Relaxed point defects in ScAl3C3 (Pnma)

Each is one defect in a periodic cell, named by the atoms that it adds and removes. Nearby atoms may have rearranged, and its site needn't be the most stable one. Unless it was free, the lattice is the bulk crystal's, which may come from another functional.

One C vacancy (Al48C47Sc16, charge +2), loosely relaxed in r2SCAN+rVV10:
111
Lattice="0 6.6835 -5.7935 0 -6.6835 -5.7935 -16.6875 0 0" pbc="T T T"
Sc -16.66 0.834 -10.171
Sc -8.292 0.835 -10.111
C -15.159 -0.84 -9.19
Al -12.731 -0.846 -9.186
C -9.737 -0.837 -9.157
C -4.159 -0.833 -9.17
Al -2.151 -0.829 -9.221
C -15.159 2.508 -9.191
Al -12.73 2.515 -9.186
C -9.737 2.506 -9.155
C -4.161 2.502 -9.17
Al -2.152 2.498 -9.222
Al -6.145 -0.832 -9.134
Al -6.146 2.5 -9.134
Al -10.575 0.834 -8.36
Al -10.539 -2.508 -8.278
Al -14.54 -2.508 -8.157
C -12.527 -2.51 -8.219
C -6.949 -2.495 -8.2
Al -3.969 -2.502 -8.203
C -1.52 -2.504 -8.204
Al -14.558 0.834 -8.211
C -12.529 0.834 -8.22
C -6.957 0.833 -8.196
Al -3.998 0.835 -8.197
C -1.502 0.835 -8.199
Sc -8.303 -0.921 -7.305
Sc -8.302 2.586 -7.303
Sc -8.385 -4.189 -7.22
Sc -0.042 -4.182 -7.229
Sc -0.042 -0.847 -7.234
Sc -0.042 2.517 -7.234
C -15.306 -5.849 -6.289
Al -12.36 -5.849 -6.287
C -9.859 -5.848 -6.28
Al -6.167 -5.849 -6.319
C -4.163 -5.849 -6.279
C -15.302 -2.515 -6.285
Al -12.379 -2.515 -6.296
C -9.856 -2.497 -6.287
Al -6.158 -2.514 -6.314
C -4.161 -2.505 -6.274
C -15.171 0.835 -6.283
Al -12.706 0.834 -6.29
Al -6.186 0.833 -6.312
C -4.169 0.834 -6.272
C -15.299 4.184 -6.285
Al -12.385 4.184 -6.296
C -9.852 4.165 -6.286
Al -6.159 4.183 -6.315
C -4.161 4.173 -6.273
Al -2.17 -5.85 -6.225
Al -2.164 -2.507 -6.217
Al -2.165 0.835 -6.221
Al -2.165 4.176 -6.217
Al -14.52 -4.185 -5.385
Al -14.538 -0.883 -5.352
Al -14.538 2.552 -5.352
Al -14.52 5.854 -5.384
C -12.521 -4.179 -5.317
C -6.828 -4.179 -5.314
Al -4.288 -4.18 -5.308
C -1.396 -4.18 -5.308
C -12.519 -0.837 -5.319
C -6.854 -0.836 -5.303
Al -4.284 -0.834 -5.306
C -1.38 -0.831 -5.31
C -12.519 2.506 -5.319
C -6.851 2.504 -5.303
Al -4.287 2.502 -5.305
C -1.378 2.5 -5.309
C -12.521 5.847 -5.318
C -6.828 5.848 -5.314
Al -4.292 5.849 -5.308
C -1.395 5.847 -5.307
Al -10.52 -4.181 -5.245
Al -10.551 -0.875 -5.229
Al -10.551 2.545 -5.229
Al -10.52 5.849 -5.248
Sc -16.661 -2.52 -4.359
Sc -8.291 -2.478 -4.351
Sc -16.639 0.834 -4.353
Sc -16.66 4.188 -4.359
Sc -8.289 4.145 -4.349
Sc -8.231 0.835 -4.232
C -15.154 -0.841 -3.385
Al -12.728 -0.832 -3.38
C -9.728 -0.82 -3.395
C -4.159 -0.841 -3.377
Al -2.147 -0.834 -3.428
C -15.154 2.509 -3.385
Al -12.73 2.5 -3.381
C -9.728 2.489 -3.395
C -4.159 2.51 -3.376
Al -2.146 2.502 -3.429
Al -6.144 -0.853 -3.313
Al -6.144 2.522 -3.312
Al -10.539 -2.507 -2.483
Al -10.536 0.835 -2.484
Al -14.54 -2.507 -2.365
C -12.527 -2.505 -2.426
C -6.951 -2.52 -2.407
Al -3.97 -2.513 -2.409
C -1.52 -2.511 -2.41
Al -14.535 0.834 -2.36
C -12.524 0.834 -2.419
C -6.937 0.835 -2.41
Al -3.994 0.834 -2.413
C -1.509 0.834 -2.415
Sc -8.386 -0.823 -1.426
Sc -0.042 -0.834 -1.435

One C vacancy (Al48C47Sc16, charge +1, atomic moments summing to 0.5 μB), relaxed in r2SCAN+rVV10:
111
Lattice="0 6.6835 -5.7935 0 -6.6835 -5.7935 -16.6875 0 0" pbc="T T T"
Sc -16.657 0.834 -10.17
Sc -8.295 0.834 -10.11
C -15.157 -0.841 -9.192
Al -12.717 -0.848 -9.191
C -9.743 -0.84 -9.168
C -4.165 -0.833 -9.165
Al -2.156 -0.827 -9.221
C -15.156 2.509 -9.192
Al -12.716 2.517 -9.191
C -9.743 2.509 -9.168
C -4.165 2.501 -9.164
Al -2.156 2.496 -9.22
Al -6.157 -0.835 -9.122
Al -6.157 2.503 -9.122
Al -10.569 0.835 -8.37
Al -10.53 -2.51 -8.283
Al -14.533 -2.509 -8.156
C -12.524 -2.511 -8.221
C -6.956 -2.502 -8.193
Al -3.97 -2.504 -8.198
C -1.526 -2.503 -8.203
Al -14.555 0.834 -8.213
C -12.526 0.834 -8.224
C -6.965 0.834 -8.188
Al -4.008 0.834 -8.19
C -1.505 0.834 -8.195
Sc -8.316 -0.914 -7.295
Sc -8.315 2.583 -7.295
Sc -8.379 -4.185 -7.239
Sc -0.045 -4.181 -7.229
Sc -0.044 -0.846 -7.232
Sc -0.044 2.515 -7.232
C -15.315 -5.849 -6.289
Al -12.306 -5.849 -6.288
C -9.901 -5.849 -6.285
Al -6.176 -5.849 -6.32
C -4.167 -5.849 -6.275
C -15.306 -2.515 -6.288
Al -12.332 -2.515 -6.299
C -9.886 -2.505 -6.293
Al -6.164 -2.522 -6.319
C -4.162 -2.507 -6.269
C -15.172 0.834 -6.284
Al -12.686 0.834 -6.293
Al -6.194 0.834 -6.319
C -4.17 0.834 -6.266
C -15.306 4.184 -6.288
Al -12.336 4.184 -6.298
C -9.885 4.174 -6.293
Al -6.164 4.191 -6.32
C -4.162 4.175 -6.269
Al -2.176 -5.85 -6.22
Al -2.171 -2.503 -6.209
Al -2.174 0.835 -6.211
Al -2.171 4.172 -6.209
Al -14.512 -4.185 -5.39
Al -14.528 -0.885 -5.356
Al -14.528 2.554 -5.356
Al -14.513 5.854 -5.39
C -12.519 -4.178 -5.322
Al -10.51 -4.179 -5.253
C -6.812 -4.181 -5.305
Al -4.32 -4.181 -5.302
C -1.393 -4.179 -5.305
C -12.511 -0.836 -5.323
C -6.799 -0.841 -5.301
Al -4.351 -0.835 -5.301
C -1.367 -0.831 -5.308
C -12.511 2.504 -5.323
C -6.798 2.51 -5.3
Al -4.354 2.503 -5.301
C -1.367 2.5 -5.308
C -12.519 5.847 -5.322
Al -10.51 5.847 -5.253
C -6.811 5.849 -5.306
Al -4.322 5.849 -5.303
C -1.393 5.847 -5.305
Al -10.53 -0.872 -5.234
Al -10.53 2.541 -5.234
Sc -16.656 -2.518 -4.361
Sc -16.637 0.834 -4.353
Sc -16.656 4.187 -4.36
Sc -8.297 -2.479 -4.347
Sc -8.251 0.835 -4.251
Sc -8.297 4.147 -4.347
C -15.152 -0.84 -3.387
Al -12.711 -0.831 -3.385
C -9.734 -0.817 -3.392
C -4.161 -0.84 -3.372
Al -2.152 -0.833 -3.435
C -15.152 2.509 -3.387
Al -12.712 2.5 -3.385
C -9.734 2.485 -3.392
C -4.161 2.509 -3.372
Al -2.151 2.502 -3.435
Al -6.152 -0.85 -3.304
Al -6.152 2.519 -3.303
Al -10.53 -2.505 -2.489
Al -10.531 0.834 -2.481
Al -14.533 -2.506 -2.363
C -12.524 -2.504 -2.428
C -6.956 -2.513 -2.401
Al -3.97 -2.511 -2.404
C -1.526 -2.512 -2.409
Al -14.53 0.834 -2.356
C -12.524 0.834 -2.421
C -6.946 0.834 -2.404
Al -3.996 0.834 -2.409
C -1.515 0.834 -2.414
Sc -8.378 -0.83 -1.445
Sc -0.045 -0.834 -1.435

One Sc vacancy (Al48C48Sc15, charge -3), loosely relaxed in r2SCAN+rVV10:
111
Lattice="0 6.6835 -5.7935 0 -6.6835 -5.7935 -16.6875 0 0" pbc="T T T"
Sc -8.327 0.833 -10.135
Al -12.799 -0.858 -9.153
C -9.739 -0.828 -9.168
Al -6.133 -0.819 -9.191
C -4.146 -0.819 -9.191
Al -2.066 -0.761 -9.22
Al -2.066 2.43 -9.218
Al -12.797 2.528 -9.153
C -9.739 2.497 -9.169
Al -6.133 2.489 -9.193
C -4.145 2.488 -9.191
C -15.074 -0.932 -9.119
C -15.075 2.601 -9.116
Al -14.633 0.834 -8.307
C -12.503 -2.533 -8.194
Al -10.512 -2.467 -8.245
C -6.929 -2.509 -8.21
Al -4.039 -2.477 -8.224
C -1.476 -2.469 -8.219
C -12.545 0.835 -8.218
Al -10.558 0.835 -8.218
C -6.936 0.836 -8.222
Al -3.915 0.835 -8.181
Al -14.509 -2.601 -8.145
C -1.606 0.834 -8.1
Sc -16.681 -0.828 -7.27
Sc -8.338 -0.825 -7.284
Sc -16.683 2.497 -7.269
Sc -8.339 2.495 -7.284
Sc -8.375 -4.193 -7.214
Sc -0.026 -4.186 -7.197
C -15.086 -5.848 -6.368
Al -12.794 -5.849 -6.294
C -9.761 -5.849 -6.262
Al -6.137 -5.849 -6.264
C -4.149 -5.849 -6.269
Al -6.169 -2.569 -6.305
C -15.331 -2.546 -6.263
Al -12.339 -2.531 -6.263
C -9.895 -2.509 -6.273
C -4.18 -2.48 -6.294
Al -2.173 -2.399 -6.273
C -15.144 0.836 -6.287
Al -12.825 0.835 -6.309
C -9.716 0.834 -6.289
Al -6.184 0.835 -6.343
C -4.192 0.835 -6.251
C -4.18 4.15 -6.294
Al -2.173 4.068 -6.273
C -15.331 4.215 -6.263
Al -12.339 4.201 -6.263
C -9.895 4.18 -6.273
Al -6.169 4.238 -6.305
Al -2.076 -5.848 -6.195
Al -2.188 0.835 -6.17
C -1.618 -4.095 -5.365
C -1.618 5.764 -5.367
Al -14.615 -4.213 -5.285
C -12.549 -4.188 -5.294
Al -10.554 -4.241 -5.261
C -6.946 -4.179 -5.316
Al -3.901 -4.157 -5.331
Al -14.536 -0.915 -5.295
C -12.532 -0.834 -5.328
Al -10.515 -0.78 -5.344
C -6.783 -0.846 -5.298
Al -4.424 -0.835 -5.298
C -1.368 -0.815 -5.297
Al -10.515 2.45 -5.348
C -12.533 2.503 -5.328
C -6.783 2.516 -5.298
Al -4.424 2.504 -5.298
C -1.37 2.484 -5.296
Al -14.536 2.585 -5.292
C -6.943 5.848 -5.314
Al -3.899 5.826 -5.331
Al -14.615 5.883 -5.287
C -12.549 5.858 -5.294
Al -10.553 5.911 -5.259
Sc -16.664 0.836 -4.35
Sc -16.684 -2.529 -4.339
Sc -8.339 -2.533 -4.341
Sc -8.322 0.835 -4.336
Sc -16.684 4.197 -4.34
Sc -8.338 4.205 -4.342
Al -2.146 -0.86 -3.428
C -15.276 -0.828 -3.388
Al -12.386 -0.831 -3.396
C -9.846 -0.83 -3.394
C -4.158 -0.839 -3.37
C -15.278 2.499 -3.386
Al -12.38 2.501 -3.396
C -9.849 2.5 -3.397
C -4.159 2.508 -3.37
Al -2.147 2.529 -3.427
Al -6.17 -0.828 -3.299
Al -6.171 2.497 -3.299
Al -10.512 -2.547 -2.452
Al -14.512 0.835 -2.497
C -12.503 -2.481 -2.4
C -6.929 -2.506 -2.417
Al -4.039 -2.538 -2.431
C -1.476 -2.545 -2.425
Al -14.509 -2.413 -2.353
C -12.501 0.835 -2.433
Al -10.515 0.835 -2.367
C -6.955 0.834 -2.395
Al -3.935 0.835 -2.389
C -1.528 0.834 -2.405
Sc -8.372 -0.822 -1.417
Sc -0.024 -0.828 -1.406

One Al vacancy (Al47C48Sc16, charge -3), loosely relaxed in r2SCAN+rVV10:
111
Lattice="0 6.6835 -5.7935 0 -6.6835 -5.7935 -16.6875 0 0" pbc="T T T"
Sc -16.656 0.834 -10.156
Sc -8.51 0.833 -10.052
C -9.815 -0.969 -9.268
C -9.817 2.634 -9.269
Al -2.174 -0.854 -9.247
C -15.36 -0.836 -9.177
C -4.199 -0.836 -9.167
C -15.36 2.502 -9.176
C -4.2 2.502 -9.166
Al -2.173 2.52 -9.247
Al -6.214 -0.819 -9.095
Al -12.06 -0.721 -9.117
Al -12.056 2.385 -9.117
Al -6.215 2.486 -9.096
Al -10.498 -2.601 -8.267
C -12.486 -2.484 -8.235
C -6.967 -2.507 -8.209
Al -4 -2.506 -8.198
C -1.569 -2.515 -8.198
Al -14.484 -2.408 -8.205
Al -14.513 0.833 -8.22
C -12.615 0.833 -8.214
C -7.051 0.833 -8.215
Al -3.917 0.833 -8.202
C -1.622 0.833 -8.204
Sc -8.348 -4.183 -7.268
Sc -8.592 -0.758 -7.307
Sc -0.045 -0.826 -7.253
Sc -8.593 2.425 -7.309
Sc -0.045 2.491 -7.252
Sc -0.005 -4.162 -7.214
Al -12.044 0.833 -6.422
Al -6.231 0.833 -6.365
C -15.267 -5.85 -6.258
Al -12.358 -5.851 -6.268
C -9.854 -5.851 -6.295
Al -6.219 -5.851 -6.278
C -4.192 -5.85 -6.256
C -15.257 -2.496 -6.29
Al -12.374 -2.493 -6.29
C -9.851 -2.473 -6.313
Al -6.221 -2.473 -6.346
C -4.197 -2.502 -6.27
C -15.375 0.833 -6.308
C -4.2 0.833 -6.281
C -9.852 4.14 -6.314
Al -6.22 4.138 -6.347
C -15.259 4.163 -6.29
Al -12.369 4.158 -6.29
C -4.196 4.168 -6.27
Al -2.189 -5.85 -6.224
Al -2.198 -2.504 -6.208
Al -2.199 0.832 -6.192
Al -2.196 4.17 -6.207
C -9.825 0.834 -6.109
Al -10.481 -4.13 -5.36
Al -14.485 -0.788 -5.42
Al -14.485 2.454 -5.42
Al -10.481 5.797 -5.358
Al -14.47 -4.176 -5.274
C -12.482 -4.172 -5.29
C -6.813 -4.161 -5.302
Al -4.416 -4.169 -5.299
C -1.405 -4.172 -5.325
C -12.489 -0.804 -5.332
C -6.78 -0.823 -5.293
Al -4.423 -0.829 -5.304
C -1.407 -0.837 -5.297
C -12.489 2.469 -5.332
C -6.781 2.488 -5.295
Al -4.421 2.495 -5.304
C -1.408 2.502 -5.297
Al -14.47 5.841 -5.275
C -12.483 5.838 -5.291
C -6.812 5.826 -5.301
Al -4.418 5.835 -5.3
C -1.405 5.84 -5.326
Al -10.499 -0.848 -5.193
Al -10.499 2.515 -5.192
Sc -16.633 -2.51 -4.37
Sc -16.647 0.833 -4.38
Sc -16.635 4.177 -4.369
Sc -8.297 -2.5 -4.337
Sc -8.308 0.833 -4.342
Sc -8.297 4.165 -4.337
C -15.109 -0.846 -3.392
Al -12.752 -0.848 -3.399
C -9.692 -0.813 -3.351
C -4.18 -0.835 -3.371
Al -2.167 -0.83 -3.427
C -15.11 2.513 -3.392
Al -12.752 2.514 -3.398
C -9.692 2.479 -3.351
C -4.18 2.501 -3.371
Al -2.168 2.497 -3.426
Al -6.172 -0.84 -3.306
Al -6.173 2.506 -3.308
Al -10.497 -2.416 -2.475
Al -10.514 0.833 -2.476
Al -14.483 -2.61 -2.41
C -12.485 -2.534 -2.441
C -6.967 -2.511 -2.415
Al -3.994 -2.511 -2.404
C -1.57 -2.503 -2.405
C -12.51 0.833 -2.417
C -6.925 0.834 -2.379
Al -4.047 0.833 -2.393
C -1.518 0.834 -2.407
Al -14.517 0.834 -2.346
Sc -8.346 -0.834 -1.475
Sc -0.005 -0.854 -1.421

One interstitial C atom (Al48C49Sc16, charge +2), loosely relaxed in r2SCAN+rVV10:
113
Lattice="0 6.6835 -5.7935 0 -6.6835 -5.7935 -16.6875 0 0" pbc="T T T"
Sc -16.628 0.768 -10.087
Sc -8.369 0.834 -10.139
C -4.211 -0.858 -9.18
C -15.257 -0.817 -9.17
Al -12.419 -0.829 -9.166
C -9.816 -0.836 -9.166
Al -2.209 -0.823 -9.201
Al -12.602 2.516 -9.168
C -9.752 2.507 -9.183
Al -6.21 2.474 -9.205
C -4.183 2.485 -9.194
Al -6.226 -0.873 -9.134
C -15.16 2.523 -9.143
Al -2.227 2.533 -8.951
Al -14.499 -2.495 -8.261
C -12.505 -2.5 -8.199
C -6.934 -2.531 -8.212
Al -4.186 -2.533 -8.219
C -1.482 -2.506 -8.179
Al -14.487 0.832 -8.161
C -12.499 0.842 -8.197
C -6.87 0.825 -8.203
Al -4.323 0.808 -8.211
C -1.425 0.839 -8.222
Al -10.503 0.857 -8.237
Al -10.51 -2.491 -8.147
Sc -16.636 -4.171 -7.313
Sc -8.369 2.492 -7.254
Sc -8.375 -4.186 -7.248
Sc -8.354 -0.851 -7.227
Sc -16.649 -0.819 -7.238
Sc -16.654 2.517 -7.225
C -4.301 -5.951 -6.33
C -9.804 -5.855 -6.276
Al -6.26 -5.877 -6.285
C -15.272 -5.826 -6.259
Al -12.437 -5.837 -6.266
Al -6.202 -2.566 -6.308
C -15.122 -2.476 -6.277
Al -12.714 -2.497 -6.269
C -9.726 -2.511 -6.263
C -4.174 -2.547 -6.275
Al -2.218 -2.291 -6.325
Al -12.331 0.841 -6.267
C -9.856 0.818 -6.278
C -4.188 0.811 -6.283
Al -2.183 0.791 -6.303
C -15.278 0.873 -6.266
Al -6.197 0.879 -6.264
Al -6.213 4.078 -6.258
C -4.202 4.136 -6.286
Al -12.357 4.18 -6.264
C -9.847 4.18 -6.289
Al -2.196 4.196 -6.296
C -15.265 4.182 -6.236
C -1.95 -4.597 -5.477
Al -4.227 -4.272 -5.352
Al -14.482 -0.73 -5.352
Al -14.522 -4.196 -5.302
C -12.512 -4.167 -5.303
C -6.897 -4.211 -5.323
Al -10.523 -4.147 -5.305
Al -10.52 -0.89 -5.278
C -6.815 -0.855 -5.335
Al -4.416 -0.855 -5.316
C -12.502 -0.828 -5.298
C -1.377 -0.803 -5.294
Al -14.485 2.52 -5.292
C -12.494 2.51 -5.295
Al -10.487 2.504 -5.308
C -7.009 2.485 -5.312
Al -3.962 2.478 -5.31
C -1.565 2.498 -5.296
Al -14.49 5.842 -5.303
C -6.86 5.797 -5.3
Al -4.462 5.786 -5.304
C -1.416 5.818 -5.314
C -12.501 5.856 -5.302
Al -10.498 5.859 -5.304
C -1.083 -3.77 -5.098
Sc -8.352 -2.532 -4.363
Sc -0.025 0.882 -4.354
Sc -0.029 4.181 -4.357
Sc -8.365 0.819 -4.35
Sc -8.379 4.166 -4.336
Sc -16.484 -2.319 -4.227
C -9.711 -0.855 -3.383
Al -6.238 -0.87 -3.392
C -4.212 -0.857 -3.397
Al -12.721 -0.824 -3.367
Al -2.211 -0.845 -3.403
C -15.297 2.526 -3.37
Al -12.316 2.511 -3.368
C -9.858 2.497 -3.364
Al -6.213 2.531 -3.438
C -4.208 2.484 -3.389
C -15.075 -0.796 -3.348
Al -2.205 2.467 -3.309
Al -10.515 -2.499 -2.464
Al -4.479 0.814 -2.457
C -12.497 -2.497 -2.4
C -6.842 -2.542 -2.413
Al -4.389 -2.515 -2.421
C -1.399 -2.479 -2.407
C -12.497 0.846 -2.399
Al -10.507 0.775 -2.421
C -6.861 0.825 -2.444
C -1.41 0.806 -2.413
Al -14.488 0.907 -2.385
Al -14.473 -2.519 -2.304
Sc -8.361 -0.871 -1.458
Sc -16.651 -0.809 -1.409
Al -2.374 0.476 -0.678

One interstitial C atom (Al48C49Sc16, charge +4), loosely relaxed in r2SCAN+rVV10:
113
Lattice="0 6.6835 -5.7935 0 -6.6835 -5.7935 -16.6875 0 0" pbc="T T T"
Sc -16.676 0.843 -10.141
Sc -8.359 0.651 -9.734
C -15.203 -0.826 -9.166
Al -12.703 -0.809 -9.154
C -4.133 -0.844 -9.181
Al -2.141 -0.822 -9.222
C -15.27 2.529 -9.175
Al -12.552 2.52 -9.152
C -4.18 2.5 -9.191
Al -6.104 -0.866 -9.129
C -9.811 -0.823 -9.126
C -9.833 2.522 -9.109
Al -2.138 2.495 -9.149
Al -6.131 2.496 -9.027
Al -10.594 -2.469 -8.256
C -6.886 -2.507 -8.25
Al -14.554 -2.5 -8.153
C -12.563 -2.486 -8.197
Al -3.985 -2.521 -8.225
C -1.492 -2.504 -8.214
C -6.866 0.816 -8.172
Al -4.067 0.82 -8.21
C -1.456 0.834 -8.214
Al -14.564 0.874 -8.21
C -12.569 0.853 -8.183
Al -10.605 0.852 -8.13
Sc -8.34 -3.976 -7.637
Sc -0.017 -4.173 -7.236
Sc -0.006 -0.829 -7.245
Sc -8.396 2.512 -7.203
Sc -0.018 2.517 -7.234
Sc -8.411 -0.853 -7.132
Al -6.146 -5.931 -6.36
Al -6.132 -2.423 -6.376
C -4.176 -5.855 -6.285
Al -2.154 -5.915 -6.296
C -15.13 -5.821 -6.268
Al -12.805 -5.816 -6.264
C -15.332 -2.499 -6.266
Al -12.392 -2.478 -6.273
C -4.177 -2.53 -6.284
Al -2.136 -2.484 -6.283
C -9.897 -2.449 -6.273
C -15.223 0.846 -6.273
Al -6.124 0.838 -6.266
C -4.139 0.825 -6.282
Al -2.136 0.82 -6.285
Al -12.702 0.854 -6.257
Al -6.123 4.102 -6.313
C -15.248 4.186 -6.274
Al -12.59 4.2 -6.269
C -4.14 4.168 -6.291
Al -2.141 4.219 -6.255
C -9.777 0.862 -6.249
C -9.791 4.232 -6.249
C -9.472 -5.67 -6.149
C -8.34 -5.019 -5.795
C -7.222 -4.35 -5.431
C -12.517 -4.157 -5.298
Al -3.892 -4.196 -5.321
C -1.559 -4.191 -5.314
Al -14.54 -4.096 -5.29
Al -14.551 -0.865 -5.333
C -6.913 -0.878 -5.335
C -12.552 -0.815 -5.294
Al -4.069 -0.845 -5.314
C -1.459 -0.833 -5.311
Al -10.569 -0.75 -5.27
Al -14.557 2.535 -5.311
C -12.555 2.529 -5.303
Al -10.569 2.516 -5.309
C -6.924 2.493 -5.336
Al -3.973 2.5 -5.327
C -1.48 2.506 -5.311
Al -14.554 5.832 -5.304
C -6.799 5.799 -5.312
Al -4.294 5.83 -5.312
C -12.515 5.886 -5.3
C -1.364 5.854 -5.319
Al -10.547 -4.086 -5.218
Al -10.558 5.789 -5.211
Sc -16.677 0.836 -4.351
Sc -8.298 0.844 -4.381
Sc -8.287 4.208 -4.449
Sc -8.418 -2.46 -4.289
Sc -0.017 -2.493 -4.339
Sc -0.002 4.185 -4.342
Al -6.092 2.506 -3.456
Al -6.133 -0.866 -3.426
C -15.195 -0.833 -3.382
Al -12.708 -0.829 -3.368
C -4.147 -0.84 -3.391
Al -2.144 -0.808 -3.381
C -15.221 2.52 -3.372
Al -12.669 2.534 -3.375
C -9.816 2.536 -3.411
C -4.125 2.501 -3.401
Al -2.13 2.475 -3.368
C -9.753 -0.813 -3.338
Al -10.568 0.859 -2.566
C -6.937 -2.516 -2.454
C -6.85 0.83 -2.474
Al -14.548 -2.52 -2.401
C -12.545 -2.489 -2.399
Al -10.559 -2.464 -2.372
Al -3.995 -2.501 -2.424
C -1.494 -2.498 -2.409
Al -4.166 0.835 -2.432
C -1.412 0.825 -2.407
Al -14.56 0.854 -2.432
C -12.517 0.854 -2.396
Sc -8.273 -0.865 -1.499
Sc -16.675 -0.837 -1.449

One interstitial C atom (Al48C49Sc16, charge -2), loosely relaxed in r2SCAN+rVV10:
113
Lattice="0 6.6835 -5.7935 0 -6.6835 -5.7935 -16.6875 0 0" pbc="T T T"
Sc -8.411 0.83 -10.152
Sc -0.129 0.911 -10.163
C -15.318 -0.828 -9.22
Al -12.288 -0.843 -9.21
C -9.905 -0.847 -9.187
Al -6.2 -0.847 -9.219
C -15.321 2.5 -9.206
Al -12.343 2.5 -9.21
C -9.884 2.501 -9.184
Al -6.238 2.497 -9.163
C -4.191 -0.828 -9.137
Al -2.187 -0.789 -9.09
C -4.287 2.499 -9.012
Al -2.32 2.502 -8.75
C -1.391 -2.469 -8.285
Al -14.501 -2.429 -8.311
Al -14.528 0.824 -8.328
Al -10.528 -2.568 -8.179
C -12.509 -2.512 -8.246
C -6.792 -2.514 -8.178
Al -4.377 -2.515 -8.181
C -12.52 0.828 -8.243
Al -10.513 0.835 -8.152
C -6.833 0.807 -8.157
Al -4.451 0.803 -8.125
C -1.408 0.814 -8.091
Sc -16.485 -4.182 -7.365
Sc -16.652 -0.823 -7.282
Sc -16.651 2.5 -7.255
Sc -8.297 -4.185 -7.231
Sc -8.306 -0.854 -7.22
Sc -8.318 2.5 -7.195
Al -2.129 -5.846 -6.424
Al -2.13 -2.521 -6.434
C -15.039 -5.874 -6.342
Al -12.793 -5.855 -6.313
C -9.724 -5.847 -6.296
C -15.036 -2.492 -6.341
Al -12.797 -2.511 -6.313
C -9.722 -2.52 -6.297
C -15.127 0.818 -6.333
Al -12.747 0.821 -6.315
C -9.733 0.831 -6.281
Al -2.165 0.803 -6.278
C -15.121 4.183 -6.333
Al -12.759 4.18 -6.316
C -9.73 4.168 -6.28
Al -2.166 4.198 -6.278
Al -6.15 -5.842 -6.186
C -4.149 -5.816 -6.247
C -4.148 -2.553 -6.247
Al -6.151 -2.526 -6.177
C -4.192 0.805 -6.206
C -4.192 4.193 -6.208
Al -6.183 0.813 -6.148
Al -6.184 4.185 -6.145
C -1.04 -4.181 -5.804
Al -10.544 -4.183 -5.402
Al -10.537 -0.849 -5.411
Al -14.549 2.498 -5.358
C -12.524 2.5 -5.36
Al -10.537 5.847 -5.41
Al -14.561 -4.184 -5.277
C -12.525 -4.183 -5.342
C -6.961 -4.184 -5.268
Al -14.545 -0.85 -5.27
C -6.98 -0.859 -5.283
Al -3.917 -0.885 -5.272
C -1.596 -0.903 -5.292
C -12.516 -0.84 -5.34
Al -10.553 2.501 -5.336
C -6.97 2.499 -5.282
Al -3.981 2.5 -5.279
C -1.556 2.5 -5.281
C -12.516 5.841 -5.341
Al -14.544 5.854 -5.269
C -6.978 5.859 -5.284
Al -3.927 5.882 -5.272
C -1.589 5.9 -5.292
Al -3.967 -4.184 -5.144
C -1.95 -4.191 -4.789
Sc -0.129 -2.595 -4.371
Sc -8.41 -2.513 -4.358
Sc -8.416 0.834 -4.344
Sc -0.06 0.8 -4.33
Sc -8.415 4.164 -4.344
Sc -0.056 4.201 -4.332
C -15.1 2.5 -3.461
C -15.321 -0.854 -3.428
Al -12.284 -0.84 -3.417
C -9.908 -0.837 -3.393
Al -6.198 -0.828 -3.424
Al -12.704 2.5 -3.425
C -9.756 2.5 -3.385
Al -6.19 2.493 -3.415
C -4.18 2.5 -3.354
C -4.19 -0.859 -3.344
Al -2.186 -0.901 -3.295
Al -2.168 2.505 -3.314
Al -14.529 -2.507 -2.537
Al -14.502 0.746 -2.517
C -12.509 0.828 -2.452
C -1.405 0.787 -2.49
C -12.522 -2.511 -2.45
Al -10.514 -2.519 -2.356
C -6.825 -2.49 -2.364
C -6.812 0.828 -2.386
Al -4.335 0.83 -2.389
Al -10.528 0.885 -2.384
Al -4.467 -2.489 -2.332
C -1.404 -2.499 -2.297
Sc -16.652 -0.859 -1.487
Sc -8.307 -0.83 -1.427
